Relaxed crystal structures

Cs2CdSe2 (Ibam), relaxed in r2SCAN+rVV10:
{"group": "Ibam", "cell": {"a": 7.549, "b": 14.456, "c": 6.946}, "sites": [["Cd", "4a", 0, 0, 0.25], ["Cs", "8j", 0.1671, 0.3532, 0], ["Se", "8j", 0.1887, 0.1019, 0]]}
